Relaxed structures from a DFT study of Ti at the coincidence interface of Cu(111) with β-Si3N4(0001)

They can include metastable forms and reference structures, such as a clean host or a free molecule. Learned potentials proposed many of the starting structures, and made any amorphous part.

A periodic cell (Cu59N32Si24Ti), relaxed in r2SCAN with the first 23 atoms held:
116
Lattice="7.5849 0 0 -3.7924 6.5687 0 0 0 25.8632" pbc="T T T"
N 2.398 0.211 22.353
N 6.218 1.977 22.353
Si 0.215 2.674 22.405
N 0.006 4.386 22.438
N 2.779 4.402 22.353
Si -1.581 5.061 22.405
Si 1.384 5.423 22.405
Si 2.376 1.151 23.797
Si 5.415 1.488 23.797
N 1.024 2.183 23.835
N 3.799 2.197 23.798
Si 3.604 3.951 23.797
N -2.411 4.607 23.835
N 1.406 6.37 23.835
Cu 0.073 2.855 25.473
Cu -1.353 5.094 25.473
Cu 1.299 5.21 25.473
Cu 3.699 0.677 25.832
Cu 5.165 2.87 25.832
Cu 2.532 3.043 25.832
Cu 1.276 0.68 25.851
Cu 6.373 0.77 25.851
Cu 3.747 5.14 25.851
Cu 0.01 4.354 1.666
Cu 1.272 2.179 1.945
Cu -2.509 4.351 1.949
Cu 1.264 6.531 1.938
Cu -1.214 2.184 1.964
Cu 3.8 2.162 1.978
Cu 2.501 4.38 1.967
Cu -1.262 6.492 1.957
Cu 3.801 6.546 2.003
Cu 0.015 1.415 4.018
Cu 2.531 1.396 4.008
Cu 5.073 1.406 4.002
Cu -1.241 3.607 3.972
Cu 1.255 3.604 3.974
Cu 3.795 3.603 4.008
Cu -2.519 5.78 4.025
Cu 0.012 5.759 3.965
Cu 2.528 5.785 4.017
Cu 3.8 0.638 6.042
Cu 6.332 0.646 6.054
Cu 1.264 0.651 6.074
Cu 0.01 2.841 6.059
Cu 2.525 2.845 6.059
Cu 5.067 2.848 6.051
Cu -1.255 5.022 6.055
Cu 1.273 5.021 6.061
Cu 3.793 5.029 6.075
Cu 1.276 2.079 8.14
Cu 3.791 2.081 8.098
Cu 6.322 2.071 8.097
Cu 0.022 4.255 8.095
Cu 5.045 4.281 8.121
Cu -1.273 6.469 8.106
Cu 1.287 6.464 8.091
Cu 3.791 6.458 8.143
Cu 2.54 4.267 8.168
Cu 5.051 1.332 10.146
Cu -1.238 3.539 10.086
Cu 0.018 5.671 10.055
Cu 2.543 1.329 10.22
Cu -0.022 1.363 10.186
Cu 1.286 3.495 10.248
Cu -2.505 5.711 10.2
Cu 2.517 5.683 10.243
Cu 3.789 3.475 10.251
Cu 3.909 0.346 12.091
Cu 5.274 2.845 12.146
Cu 6.283 0.517 12.216
Cu 1.122 0.682 12.17
Cu 3.979 4.946 12.216
Ti 2.763 2.529 12.798
N -0.047 4.446 13.521
N 2.49 0.339 13.613
N 6.295 2.003 13.627
Si 0.278 2.712 13.6
Si -1.671 5.135 13.556
Si 1.361 5.496 13.596
N 2.669 4.329 13.688
N 3.803 2.262 14.894
Si 5.431 1.537 15.033
Si 2.424 1.173 15.141
N 1.04 2.197 15.137
Si 3.6 4.003 15.11
N -2.429 4.728 15.105
N 1.409 6.396 15.115
N 6.191 2.007 16.532
N 0.008 4.409 16.522
N 2.437 0.251 16.58
Si 0.202 2.697 16.562
N 2.792 4.426 16.57
Si -1.568 5.101 16.559
Si 1.389 5.446 16.558
Si 2.415 1.197 18.029
Si 5.384 1.533 17.997
N 1.002 2.193 18.016
N 3.799 2.226 17.967
Si 3.606 3.941 18.016
N -2.401 4.648 18.008
N 1.416 6.382 18.014
N 2.397 0.24 19.463
N 6.205 1.983 19.454
Si 0.202 2.686 19.478
N 0.009 4.401 19.463
N 2.795 4.418 19.462
Si -1.574 5.086 19.474
Si 1.392 5.434 19.473
Si 2.409 1.177 20.922
Si 5.382 1.515 20.913
N 1.009 2.191 20.921
N 3.798 2.205 20.919
Si 3.605 3.922 20.915
N -2.401 4.625 20.918
N 1.41 6.365 20.924

A periodic cell (Cu59N32Si24Ti), relaxed in r2SCAN with the first 23 atoms held:
116
Lattice="7.5849 0 0 -3.7924 6.5687 0 0 0 25.8632" pbc="T T T"
N 2.398 0.211 22.353
N 6.218 1.977 22.353
Si 0.215 2.674 22.405
N 0.006 4.386 22.438
N 2.779 4.402 22.353
Si -1.581 5.061 22.405
Si 1.384 5.423 22.405
Si 2.376 1.151 23.797
Si 5.415 1.488 23.797
N 1.024 2.183 23.835
N 3.799 2.197 23.798
Si 3.604 3.951 23.797
N -2.411 4.607 23.835
N 1.406 6.37 23.835
Cu 0.073 2.855 25.473
Cu -1.353 5.094 25.473
Cu 1.299 5.21 25.473
Cu 3.699 0.677 25.832
Cu 5.165 2.87 25.832
Cu 2.532 3.043 25.832
Cu 1.276 0.68 25.851
Cu 6.373 0.77 25.851
Cu 3.747 5.14 25.851
Cu 0.027 4.391 1.664
Cu 1.289 2.212 1.945
Cu -2.485 4.389 1.938
Cu 1.28 6.568 1.943
Cu 0.023 0.011 2.001
Cu -1.191 2.222 1.958
Cu 3.819 2.202 1.974
Cu 2.518 4.417 1.965
Cu -1.243 6.53 1.96
Cu 0.045 1.485 4.016
Cu 2.566 1.465 3.995
Cu 5.108 1.477 3.999
Cu -1.204 3.681 3.97
Cu 1.281 3.676 3.969
Cu 3.834 3.675 3.996
Cu -2.484 5.85 4.015
Cu 0.042 5.834 3.971
Cu 2.559 5.857 4.019
Cu 3.849 0.744 6.046
Cu 2.576 2.942 6.015
Cu 5.12 2.952 6.047
Cu 1.321 0.754 6.06
Cu 6.378 0.755 6.062
Cu 0.052 2.947 6.066
Cu -1.206 5.133 6.065
Cu 1.309 5.131 6.06
Cu 3.852 5.136 6.056
Cu 0.082 0.033 8.109
Cu 2.596 0.039 8.139
Cu 5.132 0.035 8.107
Cu -1.209 2.211 8.129
Cu 1.345 2.218 8.096
Cu 3.854 2.222 8.079
Cu -2.465 4.417 8.124
Cu 0.057 4.407 8.126
Cu 2.607 4.393 8.074
Cu 1.339 3.697 10.123
Cu 2.63 5.825 10.118
Cu 0.085 1.533 10.159
Cu 2.618 1.524 10.198
Cu 5.097 1.492 10.199
Cu -1.192 3.693 10.177
Cu 3.869 3.669 10.164
Cu -2.425 5.894 10.225
Cu 0.109 5.859 10.156
Cu 3.797 0.606 12.247
Ti 6.352 0.721 12.223
Cu 1.284 0.93 12.23
Cu 5.143 3.011 12.231
Cu 2.493 3.064 12.223
Cu 3.991 5.123 12.193
N -0.036 4.346 13.529
Si 0.287 2.64 13.622
N 2.7 4.503 13.632
Si -1.667 4.989 13.608
Si 1.257 5.502 13.648
N 2.429 0.142 13.656
N 6.215 1.996 13.671
N 3.757 2.225 14.976
Si 2.402 1.14 15.074
Si 5.336 1.531 15.111
N 1.009 2.168 15.132
Si 3.545 3.953 15.063
N -2.443 4.604 15.13
N 1.337 6.387 15.166
N -0.018 4.382 16.537
N 2.382 0.225 16.554
N 6.18 1.974 16.558
Si 0.183 2.67 16.565
N 2.766 4.406 16.553
Si -1.601 5.072 16.561
Si 1.362 5.417 16.585
Si 2.396 1.167 18.004
Si 5.365 1.513 18.016
N 0.991 2.178 18.016
N 3.781 2.199 17.987
Si 3.583 3.915 18.002
N -2.424 4.623 18.018
N 1.396 6.361 18.035
N 2.381 0.224 19.459
N 6.199 1.968 19.463
Si 0.195 2.673 19.476
N -0.005 4.386 19.476
N 2.782 4.4 19.462
Si -1.59 5.071 19.473
Si 1.38 5.415 19.484
Si 2.404 1.169 20.91
Si 5.377 1.508 20.915
N 1.005 2.184 20.924
N 3.793 2.196 20.931
Si 3.599 3.913 20.91
N -2.408 4.617 20.927
N 1.405 6.358 20.931

A periodic cell (Cu60N32Si24Ti, net moment 1.3 μB), relaxed in r2SCAN with the first 23 atoms held:
117
Lattice="7.5849 0 0 -3.7924 6.5687 0 0 0 25.8632" pbc="T T T"
N 2.398 0.211 22.353
N 6.218 1.977 22.353
Si 0.215 2.674 22.405
N 0.006 4.386 22.438
N 2.779 4.402 22.353
Si -1.581 5.061 22.405
Si 1.384 5.423 22.405
Si 2.376 1.151 23.797
Si 5.415 1.488 23.797
N 1.024 2.183 23.835
N 3.799 2.197 23.798
Si 3.604 3.951 23.797
N -2.411 4.607 23.835
N 1.406 6.37 23.835
Cu 0.073 2.855 25.473
Cu -1.353 5.094 25.473
Cu 1.299 5.21 25.473
Cu 3.699 0.677 25.832
Cu 5.165 2.87 25.832
Cu 2.532 3.043 25.832
Cu 1.276 0.68 25.851
Cu 6.373 0.77 25.851
Cu 3.747 5.14 25.851
Cu 0.007 4.386 1.659
Cu 1.266 2.21 1.937
Cu -2.508 4.384 1.937
Cu 1.261 6.564 1.938
Cu 0.006 0.007 1.998
Cu -1.212 2.217 1.96
Cu 3.799 2.197 1.968
Cu 2.495 4.416 1.958
Cu -1.263 6.527 1.959
Cu 0.009 1.477 4.013
Cu 2.527 1.46 3.99
Cu 5.069 1.47 3.99
Cu -1.243 3.675 3.961
Cu 1.244 3.668 3.958
Cu 3.791 3.667 3.988
Cu -2.522 5.84 4.012
Cu 0.006 5.824 3.961
Cu 2.521 5.85 4.011
Cu 3.799 0.729 6.024
Cu 2.516 2.931 6.022
Cu 5.065 2.941 6.023
Cu 3.792 5.12 6.05
Cu 1.266 0.74 6.051
Cu 6.322 0.742 6.051
Cu -0.001 2.938 6.052
Cu -1.257 5.118 6.051
Cu 1.259 5.114 6.051
Cu -0.003 0.012 8.103
Cu 2.533 0.024 8.1
Cu 5.067 0.013 8.095
Cu 1.256 2.192 8.094
Cu 3.79 2.201 8.051
Cu 6.304 2.203 8.1
Cu -2.537 4.402 8.094
Cu -0.004 4.392 8.114
Cu 2.531 4.379 8.1
Cu 2.539 1.509 10.143
Cu 5.014 1.469 10.146
Cu 1.237 3.643 10.135
Cu 3.811 3.632 10.143
Cu -1.277 3.693 10.133
Cu 0.023 5.845 10.133
Cu -0.069 1.492 10.156
Cu 2.54 5.786 10.156
Cu -2.486 5.901 10.153
Cu 6.152 0.556 12.124
Cu 1.187 0.981 12.123
Cu 4.039 5.068 12.123
Cu 3.711 0.642 12.202
Cu 5.187 2.912 12.203
Cu 2.482 3.052 12.202
Si 0.328 2.674 13.54
N 0.004 4.391 13.549
Si -1.646 4.966 13.538
Si 1.328 5.529 13.54
N 2.325 0.137 13.704
N 6.317 1.961 13.706
N 2.744 4.504 13.706
Ti 0.003 0.011 14.254
N 3.796 2.2 14.998
Si 2.461 1.13 15.094
Si 5.391 1.578 15.095
N 0.987 2.062 15.125
Si 3.538 3.891 15.094
N -2.503 4.702 15.124
N 1.529 6.404 15.125
N 0.004 4.389 16.485
N 2.436 0.221 16.571
N 6.191 2.01 16.572
Si 0.204 2.672 16.564
N 2.764 4.367 16.572
Si -1.582 5.074 16.563
Si 1.391 5.42 16.564
Si 2.415 1.169 18.024
Si 5.379 1.516 18.024
N 1.005 2.175 18.012
N 3.797 2.199 17.992
Si 3.597 3.91 18.024
N -2.412 4.628 18.011
N 1.421 6.361 18.012
N 0.005 4.387 19.449
N 2.391 0.225 19.464
N 6.21 1.966 19.465
Si 0.204 2.672 19.478
N 2.792 4.402 19.465
Si -1.58 5.072 19.478
Si 1.391 5.417 19.478
Si 2.409 1.17 20.922
Si 5.381 1.508 20.922
N 1.012 2.188 20.919
N 3.798 2.197 20.92
Si 3.603 3.913 20.922
N -2.402 4.615 20.919
N 1.407 6.357 20.92

A periodic cell (Cu59N32Si24Ti, net moment 1.1 μB), relaxed in r2SCAN with the first 23 atoms held:
116
Lattice="7.5849 0 0 -3.7924 6.5687 0 0 0 25.8632" pbc="T T T"
N 2.398 0.211 22.353
N 6.218 1.977 22.353
Si 0.215 2.674 22.405
N 0.006 4.386 22.438
N 2.779 4.402 22.353
Si -1.581 5.061 22.405
Si 1.384 5.423 22.405
Si 2.376 1.151 23.797
Si 5.415 1.488 23.797
N 1.024 2.183 23.835
N 3.799 2.197 23.798
Si 3.604 3.951 23.797
N -2.411 4.607 23.835
N 1.406 6.37 23.835
Cu 0.073 2.855 25.473
Cu -1.353 5.094 25.473
Cu 1.299 5.21 25.473
Cu 3.699 0.677 25.832
Cu 5.165 2.87 25.832
Cu 2.532 3.043 25.832
Cu 1.276 0.68 25.851
Cu 6.373 0.77 25.851
Cu 3.747 5.14 25.851
Cu -0.024 4.406 1.669
Cu 1.234 2.231 1.946
Cu 5.023 0.019 1.952
Cu 7.565 0.024 2.008
Cu -1.246 2.234 1.973
Cu 3.767 2.218 1.982
Cu -2.537 4.401 1.953
Cu 2.462 4.437 1.96
Cu -1.291 6.552 1.974
Cu -0.05 1.516 4.029
Cu 2.467 1.507 4.018
Cu 5.009 1.51 4.014
Cu -1.301 3.711 3.988
Cu 1.187 3.709 3.978
Cu 3.727 3.707 4.012
Cu -2.579 5.881 4.036
Cu -0.051 5.868 3.991
Cu 2.463 5.89 4.025
Cu 1.17 0.809 6.086
Cu 3.711 0.794 6.061
Cu 6.237 0.798 6.073
Cu -0.079 2.992 6.087
Cu 2.429 2.996 6.081
Cu 4.974 2.996 6.054
Cu -1.341 5.176 6.078
Cu 1.179 5.172 6.086
Cu 3.696 5.182 6.08
Cu 2.396 0.109 8.112
Cu 4.961 0.091 8.122
Cu 7.458 0.089 8.148
Cu 3.682 2.281 8.115
Cu 6.203 2.267 8.121
Cu -0.089 4.452 8.146
Cu 4.92 4.481 8.103
Cu 1.149 2.296 8.199
Cu 2.4 4.452 8.209
Cu -1.419 3.782 10.079
Cu -0.142 5.942 10.073
Cu 4.93 1.547 10.203
Cu -0.146 1.596 10.226
Cu 2.435 1.621 10.207
Cu 3.659 3.727 10.222
Cu 2.368 5.875 10.249
Cu -2.648 5.975 10.194
Ti 0.879 3.812 11.216
Cu 3.802 0.558 12.192
Cu 6.246 0.612 12.237
Cu 1.223 0.966 12.211
Cu 5.31 3.023 12.187
Cu 3.974 5.142 12.228
Cu 2.826 2.849 12.448
N 0.087 4.35 13.318
N 2.46 0.127 13.636
Si 0.305 2.589 13.622
Si -1.616 4.986 13.559
Si 1.442 5.504 13.612
N 6.262 2.015 13.667
N 2.776 4.416 13.688
N 3.81 2.184 14.971
Si 2.444 1.113 15.064
Si 5.41 1.519 15.076
N 1.059 2.157 15.125
Si 3.631 3.909 15.091
N -2.35 4.564 15.106
N 1.413 6.366 15.121
N 2.423 0.207 16.549
N 0.042 4.366 16.494
N 6.223 1.955 16.552
Si 0.224 2.649 16.556
N 2.834 4.397 16.553
Si -1.542 5.055 16.55
Si 1.424 5.4 16.556
Si 2.429 1.155 18.001
Si 5.399 1.497 18.003
N 1.025 2.167 18.013
N 3.815 2.186 17.981
Si 3.628 3.904 18.009
N -2.374 4.605 18.008
N 1.429 6.344 18.008
N 2.404 0.217 19.458
N 6.221 1.955 19.457
Si 0.217 2.662 19.47
N 0.022 4.377 19.463
N 2.812 4.397 19.455
Si -1.562 5.063 19.472
Si 1.406 5.408 19.47
Si 2.415 1.166 20.91
Si 5.389 1.502 20.91
N 1.016 2.182 20.924
N 3.805 2.193 20.926
Si 3.611 3.911 20.914
N -2.394 4.613 20.921
N 1.416 6.351 20.92

A periodic cell (Cu59N32Si24Ti), relaxed in r2SCAN with the first 23 atoms held:
116
Lattice="7.5849 0 0 -3.7924 6.5687 0 0 0 25.8632" pbc="T T T"
N 2.398 0.211 22.353
N 6.218 1.977 22.353
Si 0.215 2.674 22.405
N 0.006 4.386 22.438
N 2.779 4.402 22.353
Si -1.581 5.061 22.405
Si 1.384 5.423 22.405
Si 2.376 1.151 23.797
Si 5.415 1.488 23.797
N 1.024 2.183 23.835
N 3.799 2.197 23.798
Si 3.604 3.951 23.797
N -2.411 4.607 23.835
N 1.406 6.37 23.835
Cu 0.073 2.855 25.473
Cu -1.353 5.094 25.473
Cu 1.299 5.21 25.473
Cu 3.699 0.677 25.832
Cu 5.165 2.87 25.832
Cu 2.532 3.043 25.832
Cu 1.276 0.68 25.851
Cu 6.373 0.77 25.851
Cu 3.747 5.14 25.851
Cu -0.014 4.385 1.669
Cu 1.24 2.214 1.936
Cu 5.052 4.38 1.95
Cu 1.242 6.564 1.945
Cu 7.573 0.006 2.002
Cu -1.239 2.213 1.969
Cu 3.78 2.198 1.977
Cu 2.475 4.415 1.959
Cu -1.282 6.524 1.956
Cu -0.036 1.477 4.016
Cu 2.481 1.461 3.979
Cu 5.026 1.467 4.009
Cu -1.288 3.671 3.979
Cu 1.203 3.669 3.968
Cu 3.748 3.667 4.01
Cu -2.562 5.839 4.021
Cu -0.036 5.826 3.974
Cu 2.483 5.849 4.018
Cu 3.725 0.741 6.032
Cu 2.459 2.924 6.034
Cu 1.199 0.744 6.05
Cu 6.265 0.743 6.07
Cu -0.063 2.934 6.069
Cu 5.005 2.937 6.062
Cu -1.32 5.117 6.069
Cu 1.201 5.119 6.061
Cu 3.736 5.124 6.067
Cu 2.427 0.034 8.107
Cu 4.971 0.032 8.093
Cu 7.504 0.015 8.147
Cu 1.184 2.187 8.109
Cu 3.713 2.204 8.098
Cu -0.077 4.388 8.119
Cu 2.463 4.375 8.107
Cu 4.971 4.401 8.133
Cu 6.243 2.194 8.15
Cu 1.134 3.626 10.149
Cu -0.154 5.842 10.101
Cu 2.448 1.503 10.2
Cu 4.942 1.506 10.211
Cu -1.353 3.684 10.169
Cu 3.726 3.654 10.219
Cu -2.617 5.867 10.22
Cu -0.095 1.49 10.25
Ti 2.344 5.832 10.3
Cu 3.781 0.594 12.207
Cu 2.373 3.026 12.221
Cu 6.234 0.667 12.287
Cu 1.167 0.874 12.253
Cu 5.159 2.99 12.271
Cu 3.958 5.108 12.281
N 0.034 4.417 13.511
N 2.433 0.17 13.64
Si 0.302 2.691 13.64
Si -1.606 5.017 13.633
Si 1.409 5.505 13.613
N 6.264 2.089 13.687
N 2.728 4.376 13.668
N 3.817 2.195 15
Si 2.435 1.151 15.074
Si 5.418 1.542 15.09
N 1.051 2.188 15.135
Si 3.596 3.909 15.087
N -2.406 4.61 15.134
N 1.436 6.39 15.121
N 0.021 4.394 16.527
N 2.413 0.23 16.553
N 6.222 1.979 16.568
Si 0.219 2.678 16.568
N 2.803 4.396 16.557
Si -1.565 5.079 16.566
Si 1.409 5.422 16.557
Si 2.424 1.171 18.005
Si 5.394 1.514 18.01
N 1.022 2.185 18.023
N 3.81 2.2 17.996
Si 3.61 3.916 18.008
N -2.396 4.625 18.019
N 1.425 6.361 18.016
N 2.4 0.226 19.461
N 6.218 1.966 19.466
Si 0.213 2.674 19.476
N 0.012 4.388 19.475
N 2.8 4.404 19.461
Si -1.571 5.073 19.475
Si 1.397 5.418 19.471
Si 2.413 1.171 20.911
Si 5.385 1.507 20.91
N 1.015 2.187 20.929
N 3.802 2.198 20.934
Si 3.607 3.915 20.91
N -2.399 4.618 20.926
N 1.412 6.357 20.926

A periodic cell (Cu59N32Si24Ti), relaxed in r2SCAN with the first 23 atoms held:
116
Lattice="7.5849 0 0 -3.7924 6.5687 0 0 0 25.8632" pbc="T T T"
N 2.398 0.211 22.353
N 6.218 1.977 22.353
Si 0.215 2.674 22.405
N 0.006 4.386 22.438
N 2.779 4.402 22.353
Si -1.581 5.061 22.405
Si 1.384 5.423 22.405
Si 2.376 1.151 23.797
Si 5.415 1.488 23.797
N 1.024 2.183 23.835
N 3.799 2.197 23.798
Si 3.604 3.951 23.797
N -2.411 4.607 23.835
N 1.406 6.37 23.835
Cu 0.073 2.855 25.473
Cu -1.353 5.094 25.473
Cu 1.299 5.21 25.473
Cu 3.699 0.677 25.832
Cu 5.165 2.87 25.832
Cu 2.532 3.043 25.832
Cu 1.276 0.68 25.851
Cu 6.373 0.77 25.851
Cu 3.747 5.14 25.851
Cu -0.004 4.386 1.665
Cu 1.253 2.21 1.941
Cu -2.527 4.384 1.942
Cu 1.248 6.566 1.948
Cu -0.004 0.007 2.006
Cu -1.228 2.21 1.962
Cu 3.786 2.196 1.976
Cu 2.483 4.415 1.964
Cu -1.274 6.527 1.961
Cu -1.269 3.673 3.946
Cu -0.018 1.477 4.023
Cu 2.501 1.461 4
Cu 5.045 1.471 4.01
Cu 1.222 3.671 3.971
Cu 3.764 3.668 4.006
Cu -2.548 5.842 4.023
Cu -0.017 5.827 3.977
Cu 2.497 5.853 4.028
Cu 3.761 0.73 6.043
Cu -0.053 2.947 6.042
Cu 2.481 2.937 6.044
Cu 5.034 2.945 6.037
Cu -1.298 5.107 6.042
Cu 1.221 0.741 6.062
Cu 6.287 0.742 6.088
Cu 1.229 5.119 6.079
Cu 3.755 5.126 6.083
Cu 5.013 0.019 8.142
Cu 1.179 2.212 8.078
Cu 3.759 2.208 8.07
Cu 6.262 2.2 8.144
Cu -0.056 4.396 8.118
Cu 5.003 4.397 8.122
Cu -1.33 6.562 8.088
Cu 7.534 0.014 8.173
Cu 2.494 4.392 8.154
Cu -0.086 1.499 10.241
Ti 2.459 1.527 10.157
Cu 4.996 1.469 10.22
Cu -1.31 3.688 10.166
Cu 1.178 3.702 10.154
Cu 3.782 3.676 10.216
Cu -2.555 5.853 10.249
Cu -0.052 5.85 10.16
Cu 2.461 5.827 10.266
Cu 2.407 3.033 12.23
Cu 6.214 0.616 12.26
Cu 3.756 0.668 12.261
Cu 1.177 0.874 12.273
Cu 5.12 2.974 12.262
Cu 3.934 5.122 12.267
N 0.019 4.409 13.498
Si 0.296 2.692 13.634
Si -1.628 5 13.617
Si 1.392 5.5 13.629
N 2.418 0.153 13.662
N 6.267 2.051 13.654
N 2.72 4.398 13.684
N 3.812 2.195 14.99
Si 2.43 1.15 15.082
Si 5.415 1.538 15.079
N 1.048 2.192 15.129
Si 3.588 3.913 15.089
N -2.407 4.596 15.131
N 1.417 6.39 15.132
N 0.017 4.393 16.527
N 2.404 0.228 16.556
N 6.219 1.978 16.558
Si 0.216 2.679 16.566
N 2.799 4.397 16.562
Si -1.569 5.075 16.563
Si 1.404 5.422 16.563
Si 2.42 1.17 18.008
Si 5.392 1.515 18.006
N 1.018 2.185 18.02
N 3.807 2.199 17.992
Si 3.608 3.915 18.01
N -2.397 4.622 18.018
N 1.423 6.362 18.019
N 2.397 0.226 19.461
N 6.216 1.967 19.462
Si 0.211 2.675 19.475
N 0.012 4.389 19.474
N 2.799 4.404 19.462
Si -1.573 5.072 19.475
Si 1.396 5.419 19.474
Si 2.412 1.171 20.912
Si 5.385 1.508 20.91
N 1.013 2.186 20.928
N 3.801 2.198 20.931
Si 3.607 3.914 20.912
N -2.399 4.618 20.925
N 1.412 6.358 20.927

A slab (Cu60N32Si24Ti), relaxed in r2SCAN with the first 23 atoms held:
117
Lattice="7.5849 0 0 -3.7924 6.5687 0 0 0 37.65" pbc="T T F"
N 2.398 0.211 15.464
N 6.218 1.977 15.464
Si 0.215 2.674 15.516
N 0.006 4.386 15.549
N 2.779 4.402 15.464
Si -1.581 5.061 15.516
Si 1.384 5.423 15.516
Si 2.376 1.151 16.909
Si 5.415 1.488 16.909
N 1.024 2.183 16.947
N 3.798 2.197 16.91
Si 3.604 3.951 16.909
N -2.411 4.607 16.947
N 1.406 6.37 16.947
Cu 0.073 2.856 18.585
Cu -1.353 5.094 18.585
Cu 1.298 5.21 18.585
Cu 3.698 0.677 18.944
Cu 5.165 2.87 18.944
Cu 2.532 3.043 18.944
Cu 1.276 0.68 18.962
Cu 6.373 0.77 18.962
Cu 3.747 5.14 18.962
Ti 3.664 6.309 6.113
N -0.061 4.431 6.507
Si -1.763 5.097 6.636
Si 1.324 5.564 6.658
N 1.823 0.232 6.825
N 6.551 1.623 6.819
N 2.885 4.784 6.901
Si 0.033 2.859 7.095
N 3.795 2.189 7.966
Si 2.356 1.192 8.134
Si 5.389 1.465 8.131
Si 3.634 3.91 8.183
N -2.303 4.444 8.222
N 1.188 6.37 8.242
N 1.135 2.437 8.296
N 2.317 0.254 9.624
N 6.233 1.915 9.632
N 2.828 4.441 9.649
Si 0.199 2.7 9.746
N -0.005 4.399 9.696
Si -1.583 5.085 9.653
Si 1.384 5.419 9.659
Si 2.411 1.168 11.098
Si 5.385 1.503 11.096
N 3.801 2.202 11.059
Si 3.607 3.926 11.105
N -2.397 4.623 11.121
N 1.406 6.355 11.125
N 1.017 2.192 11.16
N 2.398 0.228 12.559
N 6.206 1.965 12.561
Si 0.201 2.675 12.605
N 0.007 4.387 12.6
N 2.797 4.402 12.565
Si -1.576 5.073 12.579
Si 1.392 5.416 12.582
Si 2.412 1.167 14.017
Si 5.382 1.507 14.017
N 1.01 2.179 14.044
N 3.798 2.198 14.034
Si 3.605 3.916 14.018
N -2.402 4.621 14.034
N 1.413 6.357 14.036
Cu 0.005 4.387 20.654
Cu -1.215 2.215 20.94
Cu 1.266 2.21 20.926
Cu -2.511 4.383 20.926
Cu 2.494 4.416 20.94
Cu -1.267 6.528 20.94
Cu 1.258 6.567 20.927
Cu 0.004 0.008 20.981
Cu 3.797 2.197 20.958
Cu 0.002 1.477 23.006
Cu 2.522 1.46 22.987
Cu 5.067 1.471 22.989
Cu -1.251 3.67 22.96
Cu 1.245 3.669 22.956
Cu 3.783 3.669 22.988
Cu -2.527 5.843 23.007
Cu -0.002 5.832 22.959
Cu 2.52 5.85 23.005
Cu 3.792 0.737 25.037
Cu -0.002 2.937 25.05
Cu 2.516 2.93 25.035
Cu 5.053 2.938 25.036
Cu 1.253 5.12 25.049
Cu 1.254 0.742 25.061
Cu 6.319 0.737 25.062
Cu -1.265 5.116 25.051
Cu 3.79 5.125 25.061
Cu 2.519 0.012 27.103
Cu 5.047 0.011 27.11
Cu 7.575 0.013 27.141
Cu -1.272 2.205 27.1
Cu 1.253 2.206 27.111
Cu 3.782 2.203 27.096
Cu -2.535 4.395 27.112
Cu -0.01 4.392 27.124
Cu 2.517 4.394 27.1
Cu 2.497 1.465 29.137
Cu 5.06 1.466 29.137
Cu 3.777 3.685 29.137
Cu -0.016 1.512 29.185
Cu -1.263 3.674 29.186
Cu 1.235 3.676 29.188
Cu -2.511 5.839 29.184
Cu -0.015 5.836 29.186
Cu 2.483 5.835 29.186
Cu 1.248 0.745 31.134
Cu 6.308 0.742 31.135
Cu 3.779 0.787 31.123
Cu 2.554 2.912 31.123
Cu 5.005 2.912 31.122
Cu 3.782 5.127 31.135
